Relaxed structures: Fm-3m Ag(111) on I41/amd YPO4(110)

4 cells of Ag(111) on 1 of YPO4(110), with [1-10] along [1-1-1]; the film is strained by +4.3% and −3.0% in the plane and −0.3% along its normal. The learned potential PET-MAD placed the film on the substrate, for up to three pairs of terminations. DFT then relaxed up to 6 Å on each side of the interface, with the rest of the substrate held and the rest of the film rigid, and the same atoms of each slab alone.

The strained slab of Fm-3m Ag(111) alone (Ag20), relaxed in r2SCAN+rVV10:
20
Lattice="5.7099 0 0 -2.5345 5.1166 0 0 0 22.4" pbc="T T F"
Ag 2.177 1.262 6.532
Ag 5.034 1.265 6.529
Ag 0.911 3.822 6.529
Ag 3.765 3.82 6.532
Ag 0.774 0.363 8.874
Ag 3.63 0.36 8.875
Ag -0.494 2.921 8.876
Ag 2.361 2.923 8.875
Ag 0.966 2.015 11.204
Ag 3.821 2.015 11.204
Ag -0.302 4.573 11.204
Ag 2.553 4.573 11.204
Ag -0.433 1.113 13.528
Ag 2.422 1.113 13.528
Ag -1.7 3.671 13.528
Ag 1.155 3.671 13.528
Ag 1.012 0.216 15.871
Ag 3.867 0.216 15.871
Ag -0.255 2.774 15.871
Ag 2.6 2.774 15.871
